Relaxed surfaces of InOMg7F23K8 (P4mm)

Miller indices refer to the conventional cell with roughly a = 8.0 Å, c = 8.0 Å. A slab's termination, or an adsorbate's site, needn't be the most stable one. Unless it was free, the lattice is the bulk crystal's, which may come from another functional.

A (100) slab (46 F, 2 In, 16 K, 14 Mg and 2 O atoms), relaxed in r2SCAN+rVV10 with the first 40 atoms held:
80
Lattice="7.9871 0 0 0 8.0148 0 0 0 29.5894" pbc="T T F"
F 7.866 0 11.706
F 4.077 0 11.767
K 2.067 2 11.794
K 5.95 2.036 11.759
F 0.013 4.007 11.789
F 3.994 4.007 11.784
K 2.067 6.015 11.794
K 5.95 5.979 11.759
In 0.106 0 13.795
O 2.051 0 13.795
Mg 3.956 0 13.795
F 5.992 0 13.795
F 4.077 2.028 13.795
F 7.866 2.089 13.795
F 1.998 4.007 13.795
Mg 4.01 4.007 13.795
F 5.989 4.007 13.795
Mg 7.978 4.007 13.795
F 7.866 5.926 13.795
F 4.077 5.987 13.795
F 4.077 0 15.822
K 2.067 2 15.795
K 5.95 2.036 15.83
F 0.013 4.007 15.8
F 3.994 4.007 15.805
K 2.067 6.015 15.795
K 5.95 5.979 15.83
F 7.866 0 15.883
F 1.998 0 17.802
Mg 4.01 0 17.802
F 5.989 0 17.802
Mg 7.978 0 17.802
F 0.013 2.006 17.802
F 3.994 2.01 17.802
Mg 0.02 4.007 17.802
F 2.009 4.007 17.802
Mg 3.99 4.007 17.802
F 5.993 4.007 17.802
F 0.013 6.009 17.802
F 3.994 6.004 17.802
F 0.035 0 7.784
F 3.959 0 7.821
F 4.005 4.007 7.824
F 7.986 4.007 7.832
K 2.003 2.006 7.912
K 5.991 2.017 7.902
K 2.003 6.009 7.912
K 5.991 5.998 7.902
F 5.992 0 9.729
Mg 7.985 0 9.73
F 1.995 0 9.836
Mg 3.999 0 9.783
F 0.005 2.002 9.8
F 3.997 2.007 9.804
Mg 0.011 4.007 9.798
F 2.005 4.007 9.809
Mg 3.994 4.007 9.784
F 5.993 4.007 9.818
F 0.005 6.013 9.8
F 3.997 6.008 9.804
F 4.078 0 19.782
F 7.883 0 19.781
K 5.964 2.023 19.807
F 0.014 4.007 19.766
F 3.987 4.007 19.758
K 5.964 5.992 19.807
K 2.049 1.992 19.852
K 2.049 6.023 19.852
Mg 3.946 0 21.745
Mg 4.007 4.007 21.694
Mg 7.974 4.007 21.69
F 4.075 2.026 21.769
F 1.992 4.007 21.788
F 5.987 4.007 21.762
F 4.075 5.989 21.769
In 0.111 0 21.911
O 2.041 0 21.901
F 7.872 2.102 21.881
F 7.872 5.913 21.881
F 6.021 0 21.986

A (100) slab (46 F, 2 In, 16 K, 14 Mg and 2 O atoms), relaxed in r2SCAN+rVV10 with the first 40 atoms held:
80
Lattice="7.9871 0 0 0 8.0148 0 0 0 29.6708" pbc="T T F"
In 0.106 0 11.787
O 2.051 0 11.787
Mg 3.956 0 11.787
F 5.992 0 11.787
F 4.077 2.028 11.787
F 7.866 2.089 11.787
F 1.998 4.007 11.787
Mg 4.01 4.007 11.787
F 5.989 4.007 11.787
Mg 7.978 4.007 11.787
F 7.866 5.926 11.787
F 4.077 5.987 11.787
F 4.077 0 13.815
K 2.067 2 13.788
K 5.95 2.036 13.823
F 0.013 4.007 13.793
F 3.994 4.007 13.798
K 2.067 6.015 13.788
K 5.95 5.979 13.823
F 7.866 0 13.876
F 1.998 0 15.795
Mg 4.01 0 15.795
F 5.989 0 15.795
Mg 7.978 0 15.795
F 0.013 2.006 15.795
F 3.994 2.01 15.795
Mg 0.02 4.007 15.795
F 2.009 4.007 15.795
Mg 3.99 4.007 15.795
F 5.993 4.007 15.795
F 0.013 6.009 15.795
F 3.994 6.004 15.795
F 7.866 0 17.714
F 4.077 0 17.774
K 2.067 2 17.802
K 5.95 2.036 17.766
F 0.013 4.007 17.796
F 3.994 4.007 17.792
K 2.067 6.015 17.802
K 5.95 5.979 17.766
F 5.99 0 7.602
F 0.01 2.008 7.728
F 0.01 6.007 7.728
F 2.002 0 7.756
Mg 4.013 0 7.838
Mg 7.978 0 7.759
F 3.996 2.008 7.753
F 2.006 4.007 7.754
F 5.995 4.007 7.77
F 3.996 6.006 7.753
Mg 0.016 4.007 7.867
Mg 3.993 4.007 7.858
F 7.834 0 9.678
K 2.059 1.99 9.737
K 5.958 2.03 9.7
K 2.059 6.025 9.737
K 5.958 5.985 9.7
F 4.112 0 9.768
F 0.018 4.007 9.803
F 3.99 4.007 9.797
O 2.042 0 19.841
Mg 3.958 0 19.808
F 5.985 0 19.763
F 4.069 2.027 19.775
F 7.866 2.086 19.781
F 2.003 4.007 19.769
Mg 4.013 4.007 19.787
F 5.988 4.007 19.777
Mg 7.98 4.007 19.799
F 7.866 5.928 19.781
F 4.069 5.988 19.775
In 0.09 0 19.852
K 2.108 2.026 21.684
K 5.93 2.046 21.736
K 2.108 5.989 21.684
K 5.93 5.969 21.736
F 4.139 0 21.801
F 0.026 4.007 21.763
F 3.992 4.007 21.765
F 7.787 0 21.949

A (001) slab (46 F, 2 In, 16 K, 14 Mg and 2 O atoms), relaxed in r2SCAN+rVV10 with the first 40 atoms held:
80
Lattice="8.0148 0 0 0 8.0148 0 0 0 29.662" pbc="T T F"
Mg 0 0 11.858
Mg 4.007 0 11.912
F 4.007 2.01 11.896
Mg 0 4.007 11.912
F 2.01 4.007 11.896
Mg 4.007 4.007 11.892
F 6.004 4.007 11.896
F 4.007 6.004 11.896
F 2.028 0 11.978
F 5.987 0 11.978
F 0 2.028 11.978
F 0 5.987 11.978
F 0 0 13.894
F 4.007 0 13.891
K 2.036 2.036 13.852
K 5.979 2.036 13.852
F 0 4.007 13.891
F 4.007 4.007 13.895
K 2.036 5.979 13.852
K 5.979 5.979 13.852
F 2.089 0 15.767
F 5.926 0 15.767
F 0 2.089 15.767
F 0 5.926 15.767
Mg 4.007 0 15.88
F 4.007 2.006 15.902
Mg 0 4.007 15.88
F 2.006 4.007 15.902
Mg 4.007 4.007 15.908
F 6.009 4.007 15.902
F 4.007 6.009 15.902
In 0 0 15.995
O 0 0 17.939
F 4.007 0 17.886
F 0 4.007 17.886
F 4.007 4.007 17.897
K 2 2 17.956
K 6.015 2 17.956
K 2 6.015 17.956
K 6.015 6.015 17.956
F 2.074 0 7.565
F 5.941 0 7.565
F 0 2.074 7.565
F 0 5.941 7.565
F 4.007 2.001 7.938
F 2.001 4.007 7.938
F 6.013 4.007 7.938
F 4.007 6.013 7.938
In 0 0 7.955
Mg 4.007 0 7.957
Mg 0 4.007 7.957
Mg 4.007 4.007 8.032
O 0 0 9.905
F 4.007 0 9.899
F 0 4.007 9.899
F 4.007 4.007 9.946
K 2.002 2.002 9.978
K 6.013 2.002 9.978
K 2.002 6.013 9.978
K 6.013 6.013 9.978
Mg 0 0 19.875
F 2.032 0 19.925
Mg 4.007 0 19.924
F 5.982 0 19.925
F 0 2.032 19.925
F 4.007 2.006 19.859
Mg 0 4.007 19.924
F 2.006 4.007 19.859
Mg 4.007 4.007 19.905
F 6.009 4.007 19.859
F 0 5.982 19.925
F 4.007 6.009 19.859
K 1.992 1.992 21.785
K 6.023 1.992 21.785
K 1.992 6.023 21.785
K 6.023 6.023 21.785
F 0 0 21.856
F 4.007 0 21.884
F 0 4.007 21.884
F 4.007 4.007 21.854
